Relaxed point defects in Cu3Ga3In2P2S6 (I-43m)

Each is one defect in a periodic cell, named by the atoms that it adds and removes. Nearby atoms may have rearranged, and its site needn't be the most stable one. Unless it was free, the lattice is the bulk crystal's, which may come from another functional.

One S vacancy (Cu12Ga12In8P8S23, charge -2), loosely relaxed in r2SCAN+rVV10:
63
Lattice="0 0 -10.878 0 10.878 0 10.878 0 0" pbc="T T T"
Ga 2.638 0.03 -10.774
Ga 0.025 2.641 -10.78
Cu 8.126 5.422 -10.826
Cu 5.407 8.122 -10.83
Ga 10.848 8.152 -10.837
Ga 8.143 10.848 -10.838
S 6.707 1.267 -9.57
S 9.606 4.142 -9.584
S 1.266 6.707 -9.581
S 4.138 9.608 -9.582
S 6.64 6.644 -9.539
P 9.517 9.522 -9.458
P 1.464 1.47 -9.363
In 3.4 3.474 -9.108
Ga 0.046 0.041 -8.159
In 8.212 2.678 -8.154
Ga 5.271 5.255 -8.185
In 2.674 8.206 -8.16
Cu 5.362 0.007 -8.083
Cu 10.876 5.377 -8.088
In 8.023 8.028 -8.079
S 4.09 1.483 -6.903
S 1.47 4.104 -6.9
S 9.623 1.272 -6.688
P 6.803 4.128 -6.712
S 9.593 6.704 -6.674
P 4.131 6.799 -6.724
S 1.276 9.62 -6.687
S 6.698 9.6 -6.677
Cu 2.793 0.108 -5.576
Cu 0.107 2.79 -5.573
Ga 5.396 2.679 -5.509
Ga 2.68 5.403 -5.51
Ga 8.196 5.408 -5.386
Ga 5.404 8.199 -5.393
Cu 10.874 8.152 -5.436
Cu 8.148 10.877 -5.436
S 1.252 1.251 -4.175
S 6.682 1.281 -4.159
S 9.674 4.132 -4.154
S 1.282 6.689 -4.162
S 4.129 9.673 -4.152
P 4.075 4.079 -4.094
S 9.589 9.592 -4.131
P 6.77 6.778 -4.048
In 8.098 2.781 -2.788
In 2.777 8.1 -2.782
In 2.628 2.635 -2.672
Ga 5.4 5.405 -2.689
Cu 10.851 5.453 -2.715
Cu 5.439 10.861 -2.707
Ga 10.867 10.872 -2.719
In 8.207 8.214 -2.605
S 4.088 1.207 -1.277
P 9.519 1.33 -1.308
S 1.186 4.091 -1.294
P 1.329 9.528 -1.308
S 6.674 4.147 -1.225
S 4.131 6.664 -1.222
S 9.593 6.701 -1.224
S 6.688 9.593 -1.222
Cu 5.491 2.545 -0.138
Cu 2.55 5.444 -0.119

One S vacancy (Cu12Ga12In8P8S23, charge -1, atomic moments summing to 0.6 μB), loosely relaxed in r2SCAN+rVV10:
63
Lattice="0 0 -10.878 0 10.878 0 10.878 0 0" pbc="T T T"
Ga 8.166 10.849 -10.85
Ga 2.684 0.03 -10.796
Ga 0.026 2.684 -10.801
Cu 8.143 5.437 -10.83
Cu 5.43 8.143 -10.839
Ga 10.848 8.168 -10.848
S 6.724 1.239 -9.57
S 9.611 4.155 -9.585
S 6.618 6.624 -9.558
S 1.237 6.728 -9.565
S 4.153 9.612 -9.587
P 9.532 9.535 -9.468
P 1.44 1.445 -9.416
In 3.247 3.3 -8.627
In 8.22 2.668 -8.183
Ga 5.243 5.248 -8.221
In 2.664 8.227 -8.179
Ga 0.044 0.047 -8.132
Cu 5.37 0.001 -8.095
Cu 10.868 5.382 -8.094
In 8.025 8.033 -8.11
S 4.102 1.43 -6.828
S 1.408 4.113 -6.816
P 6.781 4.114 -6.754
P 4.107 6.785 -6.752
S 9.614 1.279 -6.689
S 9.582 6.707 -6.689
S 1.275 9.619 -6.685
S 6.698 9.592 -6.693
Cu 2.76 0.074 -5.527
Ga 5.412 2.69 -5.477
Cu 0.068 2.753 -5.518
Ga 2.679 5.421 -5.473
Cu 8.147 10.867 -5.451
Ga 8.176 5.418 -5.413
Ga 5.416 8.182 -5.416
Cu 10.864 8.151 -5.447
S 1.252 1.251 -4.168
S 6.689 1.274 -4.17
S 9.643 4.145 -4.169
S 1.272 6.699 -4.161
S 4.142 9.645 -4.17
P 4.075 4.084 -4.087
P 6.767 6.773 -4.063
S 9.596 9.601 -4.141
In 8.104 2.771 -2.798
In 2.773 8.109 -2.788
In 2.628 2.636 -2.672
Ga 5.407 5.408 -2.695
Cu 10.845 5.447 -2.716
Cu 5.444 10.848 -2.717
Ga 10.87 10.871 -2.717
In 8.215 8.216 -2.627
S 4.11 1.229 -1.282
P 9.539 1.343 -1.31
S 1.226 4.117 -1.28
P 1.341 9.543 -1.305
S 6.709 4.166 -1.247
S 4.159 6.697 -1.24
S 9.596 6.712 -1.232
S 6.71 9.598 -1.234
Cu 5.676 2.448 -0.267
Cu 2.471 5.635 -0.214

One P vacancy (Cu12Ga12In8P7S24, charge -3), relaxed in r2SCAN+rVV10:
63
Lattice="0 0 -10.878 0 10.878 0 10.878 0 0" pbc="T T T"
Ga 8.261 0.028 -10.851
Cu 8.19 5.344 -10.825
Cu 5.399 8.246 -10.816
Ga 0.575 2.569 -10.747
Ga 2.102 0.242 -10.622
S 9.743 4.069 -9.66
S 4.012 9.722 -9.651
S 6.75 1.267 -9.614
S 1.268 6.722 -9.622
S 6.695 6.693 -9.6
S 4.093 4.096 -9.542
P 9.66 9.61 -9.463
Ga 0.575 0.131 -8.307
In 2.249 2.547 -8.33
In 8.336 2.621 -8.259
Ga 5.406 5.356 -8.205
Cu 10.827 5.427 -8.173
In 8.109 8.148 -8.156
In 2.684 8.228 -8.236
Cu 5.359 10.873 -8.197
S 9.743 1.22 -6.811
S 4.095 1.337 -6.781
P 6.819 4.049 -6.829
P 4.118 6.758 -6.795
S 1.23 4.22 -6.66
S 9.558 6.726 -6.711
S 6.694 9.623 -6.735
S 1.335 9.524 -6.628
Cu 8.192 0.053 -5.536
Ga 5.408 2.674 -5.522
Cu 10.827 2.708 -5.453
Ga 2.699 5.415 -5.463
Ga 8.148 5.415 -5.463
Ga 5.436 8.181 -5.464
Cu 2.772 -0.001 -5.45
Cu 10.834 8.136 -5.425
S 1.268 1.259 -4.157
S 6.695 1.277 -4.186
S 9.559 4.168 -4.154
S 1.303 6.712 -4.166
S 9.568 9.625 -4.173
P 4.119 4.082 -4.12
P 6.775 6.779 -4.101
S 4.221 9.607 -4.131
In 2.782 8.11 -2.769
In 8.108 2.723 -2.732
Ga 5.436 5.416 -2.699
Cu 10.832 5.451 -2.74
Ga 10.847 10.877 -2.717
Cu 5.394 0.066 -2.631
In 2.685 2.641 -2.649
In 8.201 8.241 -2.639
S 1.334 4.248 -1.355
P 1.305 9.514 -1.365
P 9.659 1.417 -1.27
S 6.694 4.144 -1.256
S 4.221 6.747 -1.273
S 9.566 6.706 -1.256
S 4.011 1.228 -1.155
S 6.749 9.659 -1.222
Cu 5.358 2.684 -0.01
Cu 2.771 5.426 -0.003
Ga 10.844 8.161 -0.005

One P vacancy (Cu12Ga12In8P7S24, charge +1), loosely relaxed in r2SCAN+rVV10:
63
Lattice="0 0 -10.878 0 10.878 0 10.878 0 0" pbc="T T T"
Ga 2.875 0.002 -10.876
Ga 8.182 0.026 -10.852
Cu 5.452 2.76 -10.876
Ga 0.021 2.861 -10.859
Cu 8.156 5.46 -10.863
Ga 0.027 8.18 -10.852
Cu 5.463 8.156 -10.863
S 6.725 1.271 -9.608
S 4.052 4.051 -9.593
S 9.611 4.22 -9.568
S 1.273 6.723 -9.609
S 6.673 6.672 -9.58
S 4.222 9.609 -9.566
P 9.587 9.586 -9.493
In 2.357 2.37 -8.507
In 8.214 2.652 -8.226
Ga 5.341 5.341 -8.19
In 2.65 8.213 -8.226
Cu 5.453 0.004 -8.12
Cu 0 5.453 -8.122
In 8.088 8.089 -8.088
Ga 0.023 0.022 -8.019
S 4.052 1.284 -6.827
S 1.28 4.057 -6.822
P 6.767 4.082 -6.795
P 4.083 6.768 -6.796
S 9.611 1.31 -6.659
S 9.604 6.727 -6.685
S 1.312 9.612 -6.657
S 6.726 9.605 -6.686
Ga 5.34 2.688 -5.538
Ga 2.689 5.341 -5.538
Cu 2.763 0 -5.426
Cu 8.156 0.014 -5.42
Cu 0 2.758 -5.426
Ga 8.157 5.43 -5.45
Cu 0.015 8.157 -5.42
Ga 5.43 8.158 -5.45
S 1.272 1.271 -4.156
S 6.674 1.299 -4.208
S 9.604 4.194 -4.152
S 1.296 6.67 -4.209
P 4.083 4.083 -4.111
P 6.784 6.785 -4.094
S 4.196 9.605 -4.15
S 9.633 9.634 -4.132
In 8.087 2.791 -2.79
In 2.791 8.084 -2.796
Ga 0.027 0.026 -2.7
Cu 5.465 0.017 -2.723
In 2.651 2.652 -2.666
Ga 5.43 5.429 -2.72
Cu 0.015 5.459 -2.723
In 8.226 8.226 -2.652
S 4.223 1.312 -1.269
P 9.587 1.384 -1.294
S 1.312 4.221 -1.267
S 6.726 4.194 -1.273
S 4.196 6.729 -1.274
P 1.386 9.581 -1.297
S 9.633 6.747 -1.245
S 6.749 9.634 -1.245
Cu 2.763 5.451 -0.001

One P vacancy (Cu12Ga12In8P7S24, charge -1), relaxed in r2SCAN+rVV10:
63
Lattice="0 0 -10.878 0 10.878 0 10.878 0 0" pbc="T T T"
Ga 8.231 0.028 -10.854
Ga 0.3 2.922 -10.579
Ga 2.378 10.787 -10.478
S 6.735 1.252 -9.606
S 4.181 4.181 -9.626
S 9.575 4.253 -9.558
S 1.266 6.695 -9.615
S 6.703 6.718 -9.577
P 9.57 9.485 -9.551
S 4.156 9.566 -9.57
In 2.326 2.807 -8.554
Ga 0.403 10.787 -8.503
In 8.282 2.605 -8.227
Ga 5.436 5.387 -8.176
In 2.688 8.138 -8.193
Cu 5.371 0.009 -8.141
Cu 10.84 5.48 -8.098
In 8.09 8.126 -8.076
S 9.832 1.189 -6.938
S 3.974 1.381 -6.905
P 6.799 4.044 -6.796
S 1.252 4.182 -6.7
P 4.136 6.741 -6.744
S 1.311 9.566 -6.724
S 6.711 9.656 -6.697
S 9.573 6.758 -6.641
Cu 2.739 0.01 -5.509
Cu 8.251 0.081 -5.534
Ga 5.339 2.663 -5.539
Cu 10.853 2.65 -5.505
Ga 2.703 5.387 -5.444
Ga 8.16 5.403 -5.437
Cu 0 8.2 -5.405
Ga 5.446 8.203 -5.434
S 6.684 1.278 -4.197
S 9.604 4.117 -4.19
S 1.302 6.717 -4.176
S 4.183 9.655 -4.169
S 1.274 1.252 -4.143
P 4.085 4.046 -4.08
P 6.784 6.778 -4.097
S 9.614 9.687 -4.132
Cu 10.871 5.418 -2.779
In 2.803 8.125 -2.789
In 8.147 2.73 -2.731
Ga 5.444 5.405 -2.719
In 8.213 8.26 -2.666
Ga 0.024 0.027 -2.649
Cu 5.346 0.081 -2.631
In 2.654 2.607 -2.597
S 6.689 4.117 -1.275
S 1.321 4.254 -1.303
S 9.558 6.666 -1.32
S 4.239 6.76 -1.305
P 1.328 9.485 -1.31
S 6.748 9.688 -1.266
P 9.714 1.447 -1.165
S 3.943 1.188 -1.048
Cu 5.375 2.649 -0.026
Cu 8.099 5.418 -0.007
Cu 2.783 5.479 -0.038
Ga 10.835 8.069 -0.044
Cu 5.478 8.201 -0.003

One P vacancy (Cu12Ga12In8P7S24, charge -2, atomic moments summing to 0.6 μB), relaxed in r2SCAN+rVV10:
63
Lattice="0 0 -10.878 0 10.878 0 10.878 0 0" pbc="T T T"
Cu 5.458 8.194 -10.876
Ga 0.299 2.778 -10.57
Ga 2.364 10.854 -10.43
S 6.737 1.258 -9.605
S 4.158 4.174 -9.607
S 9.584 4.242 -9.592
S 1.261 6.714 -9.619
S 6.695 6.716 -9.578
S 4.156 9.582 -9.567
P 9.573 9.526 -9.548
In 2.377 2.63 -8.518
Ga 0.438 10.849 -8.525
In 8.295 2.631 -8.242
Ga 5.423 5.378 -8.182
In 2.684 8.155 -8.196
Cu 5.391 0.006 -8.135
Cu 10.846 5.461 -8.117
In 8.1 8.125 -8.102
S 9.834 1.208 -6.937
S 4.064 1.355 -6.817
P 6.799 4.048 -6.794
S 1.278 4.167 -6.729
P 4.129 6.743 -6.749
S 9.581 6.752 -6.665
S 1.312 9.585 -6.728
S 6.727 9.636 -6.691
Cu 2.744 0.007 -5.49
Cu 8.26 0.081 -5.537
Ga 5.376 2.658 -5.503
Cu 10.864 2.672 -5.505
Ga 2.696 5.375 -5.459
Ga 8.164 5.411 -5.452
Cu 0.005 8.196 -5.424
Ga 5.442 8.194 -5.437
S 6.694 1.264 -4.186
S 9.597 4.132 -4.194
S 1.301 6.715 -4.185
S 4.185 9.635 -4.153
S 1.276 1.259 -4.141
P 4.084 4.048 -4.081
P 6.782 6.776 -4.098
S 9.622 9.671 -4.145
In 8.127 2.724 -2.752
Cu 10.862 5.423 -2.77
In 2.775 8.127 -2.778
Ga 0.004 0.037 -2.656
Ga 5.427 5.411 -2.717
In 8.209 8.266 -2.671
Cu 5.34 0.082 -2.623
In 2.638 2.632 -2.584
S 6.685 4.132 -1.284
S 1.284 4.236 -1.29
S 9.565 6.695 -1.316
S 4.214 6.753 -1.3
P 1.334 9.53 -1.297
S 6.732 9.672 -1.262
P 9.66 1.448 -1.218
S 3.944 1.208 -1.047
Ga 8.22 0.036 -0.001
Cu 5.375 2.671 -0.016
Cu 8.107 5.426 -0.019
Cu 2.76 5.461 -0.036
Ga 10.838 8.111 -0.04

One P vacancy (Cu12Ga12In8P7S24, charge -4, atomic moments summing to 0.7 μB), relaxed in r2SCAN+rVV10:
63
Lattice="0 0 -10.878 0 10.878 0 10.878 0 0" pbc="T T T"
Ga 8.252 0.025 -10.854
Cu 8.175 5.376 -10.859
Cu 5.42 8.207 -10.847
Ga 0.492 2.526 -10.644
Ga 2.258 0.347 -10.532
S 6.744 1.268 -9.611
S 4.11 4.113 -9.562
S 9.672 4.126 -9.642
S 1.266 6.733 -9.616
S 6.693 6.685 -9.604
S 4.101 9.658 -9.636
P 9.642 9.611 -9.463
Ga 0.492 0.234 -8.353
In 2.301 2.451 -8.427
In 8.318 2.635 -8.244
Ga 5.396 5.367 -8.213
Cu 10.84 5.421 -8.161
In 8.113 8.129 -8.172
In 2.672 8.259 -8.234
Cu 5.379 10.863 -8.174
S 9.672 1.237 -6.754
S 4.11 1.316 -6.765
P 6.79 4.059 -6.819
P 4.097 6.757 -6.802
S 1.269 4.174 -6.705
S 9.562 6.722 -6.704
S 1.298 9.557 -6.664
S 6.705 9.59 -6.72
Cu 8.175 0.019 -5.503
Ga 5.396 2.666 -5.512
Cu 10.84 2.718 -5.458
Ga 2.683 5.403 -5.476
Ga 8.145 5.412 -5.466
Ga 5.42 8.163 -5.465
Cu 2.748 10.868 -5.457
Cu 10.846 8.149 -5.437
S 6.693 1.274 -4.195
S 9.561 4.174 -4.157
S 1.293 6.702 -4.176
S 9.591 9.622 -4.153
S 1.266 1.264 -4.146
P 4.097 4.076 -4.122
P 6.773 6.777 -4.102
S 4.201 9.587 -4.142
In 2.738 8.117 -2.762
Cu 5.419 0.033 -2.671
In 8.113 2.706 -2.75
Ga 5.42 5.413 -2.716
Cu 10.844 5.441 -2.73
Ga 10.867 10.875 -2.682
In 2.672 2.645 -2.62
In 8.212 8.233 -2.646
P 9.642 1.417 -1.267
S 1.297 4.215 -1.322
S 6.706 4.159 -1.289
S 4.201 6.736 -1.292
S 9.591 6.726 -1.257
P 1.368 9.576 -1.303
S 4.1 1.243 -1.22
S 6.756 9.643 -1.236
Cu 5.379 2.706 -0.017
Cu 2.747 5.42 -0.012
Ga 10.867 8.197 -0.005

One Ga vacancy (Cu12Ga11In8P8S24, charge -3), loosely relaxed in r2SCAN+rVV10:
63
Lattice="0 0 -10.878 0 10.878 0 10.878 0 0" pbc="T T T"
Ga 0.04 2.681 -10.803
Cu 5.389 8.177 -10.822
P 1.426 1.183 -9.699
S 4.14 9.661 -9.669
S 6.706 1.263 -9.616
S 4.162 4.148 -9.606
S 9.611 4.172 -9.594
S 6.7 6.674 -9.593
S 1.257 6.752 -9.612
P 9.533 9.54 -9.531
In 2.731 8.313 -8.324
Ga 0.04 0.077 -8.201
In 8.22 2.635 -8.246
In 2.687 2.686 -8.195
Cu 0 5.448 -8.162
Ga 5.397 5.418 -8.172
Cu 5.396 10.8 -8.189
In 8.078 8.096 -8.119
P 6.78 4.09 -6.792
P 4.07 6.793 -6.795
S 4.161 1.275 -6.732
S 9.612 1.287 -6.71
S 1.287 4.165 -6.716
S 9.592 6.723 -6.699
S 1.27 9.618 -6.747
S 6.725 9.594 -6.687
Ga 5.396 2.71 -5.463
Cu 0.011 8.17 -5.453
Cu 0 2.718 -5.432
Ga 2.704 5.437 -5.446
Ga 8.163 5.437 -5.445
Ga 5.409 8.173 -5.444
Cu 2.705 10.869 -5.44
Cu 8.174 10.873 -5.445
S 6.704 1.29 -4.209
S 9.591 4.182 -4.159
S 1.297 6.718 -4.164
S 4.178 9.6 -4.154
S 1.257 1.269 -4.127
P 4.069 4.088 -4.089
P 6.773 6.783 -4.098
S 9.628 9.619 -4.142
In 8.078 2.763 -2.784
Cu 5.411 0.063 -2.702
Cu 0.011 5.428 -2.711
Ga 5.408 5.439 -2.708
In 2.697 8.193 -2.692
In 8.236 8.227 -2.652
In 2.733 2.557 -2.568
Ga 0.075 10.799 -2.638
P 9.533 1.351 -1.342
S 1.269 4.132 -1.265
S 6.722 4.194 -1.287
S 4.173 6.726 -1.283
S 9.627 6.737 -1.262
S 6.713 9.598 -1.281
S 4.143 1.208 -1.222
P 1.512 9.73 -1.151
Cu 5.394 2.688 -0.081
Ga 0.075 8.242 -0.082
Cu 2.704 5.438 -0.013
Cu 8.17 5.436 -0.006
Ga 8.142 10.87 -0.012

One Ga vacancy (Cu12Ga11In8P8S24, charge -2, atomic moments summing to 0.9 μB), loosely relaxed in r2SCAN+rVV10:
63
Lattice="0 0 -10.878 0 10.878 0 10.878 0 0" pbc="T T T"
Cu 8.172 5.437 -10.874
Ga 0.051 2.672 -10.825
Cu 5.399 8.177 -10.82
P 1.442 1.173 -9.709
S 4.156 9.658 -9.655
S 6.699 1.267 -9.613
S 4.16 4.154 -9.602
S 9.622 4.162 -9.601
S 1.254 6.749 -9.613
S 6.7 6.679 -9.588
P 9.529 9.538 -9.536
In 2.724 8.3 -8.318
Ga 0.052 0.057 -8.209
In 8.223 2.635 -8.246
In 2.688 2.686 -8.195
Ga 5.399 5.416 -8.164
Cu 10.875 5.446 -8.16
Cu 5.388 10.8 -8.173
In 8.085 8.1 -8.113
P 6.786 4.09 -6.792
P 4.068 6.79 -6.794
S 4.16 1.279 -6.726
S 9.622 1.28 -6.719
S 1.282 4.159 -6.721
S 9.598 6.725 -6.701
S 1.276 9.614 -6.744
S 6.724 9.596 -6.684
Ga 5.399 2.719 -5.464
Cu 8.174 0.005 -5.444
Cu 10.875 2.72 -5.434
Ga 2.696 5.437 -5.448
Ga 8.171 5.433 -5.448
Cu 0.007 8.178 -5.449
Ga 5.409 8.169 -5.445
Cu 2.703 10.873 -5.438
S 6.702 1.294 -4.203
S 9.597 4.18 -4.156
S 1.286 6.716 -4.165
S 4.175 9.599 -4.155
S 1.254 1.268 -4.13
P 4.067 4.09 -4.093
P 6.772 6.779 -4.103
S 9.62 9.621 -4.142
In 8.085 2.769 -2.78
Cu 5.413 0.063 -2.703
Cu 0.006 5.431 -2.703
Ga 5.408 5.438 -2.712
In 2.69 8.186 -2.697
In 8.23 8.22 -2.659
In 2.726 2.564 -2.582
Ga 0.073 10.797 -2.639
P 9.53 1.344 -1.343
S 1.275 4.136 -1.268
S 6.722 4.197 -1.285
S 4.171 6.726 -1.284
S 9.62 6.737 -1.258
S 6.701 9.602 -1.277
S 4.158 1.225 -1.226
P 1.505 9.725 -1.156
Cu 5.387 2.706 -0.08
Ga 0.072 8.241 -0.083
Cu 2.701 5.441 -0.008
Ga 8.138 10.876 -0.005

One In vacancy (Cu12Ga12In7P8S24, charge -3), loosely relaxed in r2SCAN+rVV10:
63
Lattice="0 0 -10.878 0 10.878 0 10.878 0 0" pbc="T T T"
Ga 8.181 0.019 -10.866
Ga 0.018 8.183 -10.865
Cu 5.372 2.755 -10.835
Cu 2.766 5.376 -10.843
Ga 2.684 0.134 -10.748
Ga 0.136 2.684 -10.747
S 6.716 1.26 -9.62
S 9.617 4.164 -9.611
S 1.264 6.716 -9.625
S 6.704 6.705 -9.6
S 4.165 9.618 -9.61
S 4.06 4.059 -9.524
P 9.578 9.581 -9.497
P 1.598 1.596 -9.288
Ga 5.34 5.34 -8.265
Ga 0.137 0.135 -8.199
In 8.223 2.651 -8.231
In 2.652 8.224 -8.232
Cu 5.371 0.035 -8.114
Cu 0.048 5.37 -8.126
In 8.096 8.095 -8.11
S 4.06 1.36 -6.823
S 1.36 4.061 -6.822
P 6.752 4.076 -6.807
P 4.077 6.753 -6.806
S 9.619 1.271 -6.719
S 9.593 6.702 -6.712
S 1.273 9.618 -6.718
S 6.705 9.592 -6.71
Cu 2.771 0.036 -5.51
Ga 5.342 2.617 -5.54
Cu 0.045 2.762 -5.506
Ga 2.618 5.343 -5.541
Ga 8.15 5.405 -5.474
Ga 5.407 8.149 -5.473
Cu 10.869 8.155 -5.463
Cu 8.157 10.869 -5.461
S 1.262 1.259 -4.166
S 6.704 1.28 -4.179
S 9.594 4.169 -4.177
S 1.28 6.705 -4.178
S 4.173 9.594 -4.176
P 4.076 4.077 -4.131
P 6.774 6.772 -4.11
S 9.621 9.62 -4.141
In 8.093 2.773 -2.787
In 2.773 8.095 -2.788
Ga 0.015 0.018 -2.7
In 2.652 2.652 -2.66
Ga 5.409 5.405 -2.734
Cu 10.869 5.423 -2.726
In 8.217 8.218 -2.665
Cu 5.424 10.871 -2.725
S 4.164 1.271 -1.265
P 9.578 1.389 -1.303
S 1.272 4.163 -1.266
S 6.704 4.17 -1.287
S 4.173 6.704 -1.291
S 9.62 6.743 -1.261
P 1.386 9.58 -1.305
S 6.741 9.62 -1.261
Cu 8.155 5.423 -0.012
Cu 5.423 8.155 -0.012

One In vacancy (Cu12Ga12In7P8S24, charge -2, atomic moments summing to 0.9 μB), loosely relaxed in r2SCAN+rVV10:
63
Lattice="0 0 -10.878 0 10.878 0 10.878 0 0" pbc="T T T"
Ga 8.178 0.012 -10.873
Ga 2.681 0.13 -10.753
Ga 0.132 2.68 -10.754
Cu 5.375 2.771 -10.839
Cu 2.777 5.377 -10.837
S 6.712 1.261 -9.62
S 9.62 4.164 -9.609
S 1.26 6.718 -9.629
S 6.698 6.698 -9.599
S 4.164 9.618 -9.608
S 4.057 4.056 -9.521
P 9.574 9.576 -9.499
P 1.589 1.589 -9.295
Ga 5.345 5.344 -8.253
Ga 0.133 0.13 -8.203
In 8.226 2.65 -8.232
In 2.649 8.226 -8.232
Cu 5.374 0.036 -8.105
Cu 0.048 5.378 -8.114
In 8.094 8.092 -8.114
S 4.058 1.361 -6.825
S 1.352 4.06 -6.822
P 6.757 4.073 -6.808
P 4.073 6.755 -6.809
S 9.621 1.274 -6.719
S 9.603 6.703 -6.711
S 1.276 9.62 -6.717
S 6.705 9.595 -6.709
Cu 2.779 0.044 -5.506
Ga 5.346 2.627 -5.536
Cu 0.048 2.772 -5.501
Ga 2.63 5.347 -5.534
Ga 8.153 5.404 -5.476
Ga 5.407 8.147 -5.473
Cu 10.871 8.159 -5.457
Cu 8.158 10.871 -5.458
S 1.259 1.254 -4.164
S 6.7 1.28 -4.184
S 9.604 4.171 -4.177
S 1.281 6.698 -4.185
S 4.173 9.597 -4.177
P 4.073 4.072 -4.127
P 6.779 6.774 -4.109
S 9.616 9.616 -4.148
In 8.092 2.769 -2.79
In 2.772 8.092 -2.791
Ga 0.007 0.005 -2.7
In 2.649 2.65 -2.656
Ga 5.409 5.407 -2.736
Cu 10.871 5.427 -2.722
In 8.218 8.219 -2.663
Cu 5.426 10.872 -2.724
S 4.164 1.274 -1.265
P 9.574 1.386 -1.308
S 1.275 4.165 -1.264
S 6.705 4.173 -1.285
S 4.174 6.705 -1.287
S 9.616 6.735 -1.265
P 1.388 9.575 -1.309
S 6.734 9.617 -1.264
Cu 8.156 5.426 -0.009
Ga 0.009 8.183 0
Cu 5.426 8.157 -0.01

One interstitial S atom (Cu12Ga12In8P8S25, charge -2), loosely relaxed in r2SCAN+rVV10:
65
Lattice="0 0 -10.878 0 10.878 0 10.878 0 0" pbc="T T T"
Cu 2.74 5.427 -10.857
Cu 8.184 5.423 -10.856
Cu 5.46 8.089 -10.861
Ga 0.015 2.727 -10.796
S 4.119 9.626 -9.764
S 6.747 1.317 -9.72
P 9.585 9.437 -9.674
P 1.372 1.209 -9.642
S 4.155 4.126 -9.582
S 9.55 4.135 -9.6
S 1.308 6.739 -9.602
S 6.745 6.67 -9.579
Cu 5.249 0.255 -8.389
Ga 5.477 5.372 -8.187
Cu 10.79 5.489 -8.22
In 2.784 8.229 -8.208
In 8.334 2.342 -8.063
In 2.575 2.793 -8.127
In 7.987 8.32 -8.037
Ga 10.695 10.762 -8.002
S 10.612 2.025 -7.237
S 5.839 9.231 -7.225
S 8.535 10.676 -7.05
P 6.843 3.995 -6.804
S 4.082 1.342 -6.736
S 1.29 4.361 -6.683
P 4.088 6.646 -6.744
S 9.523 6.781 -6.733
S 1.304 9.546 -6.7
Ga 5.401 2.717 -5.476
Ga 8.168 5.424 -5.488
Cu 0.012 8.1 -5.453
Cu 2.712 10.859 -5.458
Ga 2.739 5.414 -5.403
Ga 5.344 8.087 -5.419
Cu 0.108 2.857 -5.204
Cu 8.185 0.073 -4.941
S 1.296 6.681 -4.151
S 4.158 9.583 -4.159
S 1.29 1.251 -4.116
S 6.617 1.315 -4.091
P 4.109 4.084 -4.063
S 9.574 4.213 -4.122
P 6.791 6.778 -4.115
S 9.674 9.539 -4.059
In 8.084 2.792 -2.759
In 2.806 8.058 -2.798
Cu 0.065 5.389 -2.709
Ga 5.462 5.43 -2.709
Cu 5.427 10.785 -2.706
Ga 0.013 10.876 -2.68
In 2.66 2.656 -2.624
In 8.25 8.152 -2.605
P 1.381 9.502 -1.41
S 4.234 1.284 -1.334
P 9.551 1.37 -1.34
S 6.73 4.209 -1.268
S 9.652 6.64 -1.28
S 4.19 6.69 -1.282
S 6.728 9.56 -1.278
S 1.296 4.15 -1.229
Ga 2.748 0.03 -0.148
Cu 5.433 2.759 -0.051
Ga 0.06 8.105 -0.077
Ga 8.183 10.839 -0.032

One interstitial S atom (Cu12Ga12In8P8S25, charge -1, atomic moments summing to 0.7 μB), relaxed in r2SCAN+rVV10:
65
Lattice="0 0 -10.878 0 10.878 0 10.878 0 0" pbc="T T T"
Ga 0.002 2.725 -10.87
Cu 2.732 5.392 -10.875
Cu 5.439 8.104 -10.865
P 1.408 1.261 -9.665
S 6.679 1.258 -9.67
S 9.571 4.168 -9.66
P 9.577 9.455 -9.65
S 4.163 4.127 -9.586
S 1.26 6.694 -9.649
S 6.73 6.702 -9.567
S 4.152 9.578 -9.639
Cu 5.374 0.001 -8.206
In 8.306 2.503 -8.189
Ga 5.469 5.378 -8.185
Cu 10.806 5.461 -8.213
In 2.626 8.206 -8.249
Ga 10.853 10.86 -8.18
In 2.658 2.774 -8.098
In 8.07 8.215 -8.069
S 10.592 2.095 -7.172
S 8.724 0.195 -7.103
P 6.819 4.013 -6.804
P 4.097 6.746 -6.826
S 4.112 1.281 -6.72
S 1.357 4.366 -6.698
S 9.559 6.732 -6.715
S 6.46 9.491 -6.667
S 1.258 9.596 -6.73
Ga 5.404 2.692 -5.47
Ga 8.144 5.422 -5.474
Cu 10.86 8.146 -5.466
Cu 2.691 10.849 -5.452
Ga 2.777 5.493 -5.412
Ga 5.326 8.062 -5.394
Cu 0.189 2.946 -5.183
Cu 7.861 10.628 -5.124
S 1.281 6.711 -4.184
S 4.116 9.555 -4.159
S 1.261 1.235 -4.123
S 6.608 1.29 -4.104
P 4.099 4.089 -4.087
S 9.555 4.213 -4.121
P 6.753 6.737 -4.091
S 9.589 9.55 -4.109
In 8.064 2.773 -2.777
In 2.776 8.039 -2.772
In 2.659 2.629 -2.655
Cu 0.064 5.399 -2.74
Ga 5.439 5.4 -2.684
Cu 5.4 10.77 -2.727
Ga 10.848 10.849 -2.703
In 8.204 8.158 -2.631
P 1.356 9.495 -1.381
S 4.209 1.251 -1.326
P 9.516 1.343 -1.343
S 1.294 4.141 -1.271
S 6.706 4.168 -1.25
S 9.619 6.638 -1.322
S 4.176 6.681 -1.264
S 6.702 9.558 -1.273
Ga 10.874 8.083 -0.093
Ga 2.785 10.85 -0.099
Cu 5.415 2.706 -0.03
Cu 8.146 5.443 -0.014
Ga 8.131 10.842 -0.009
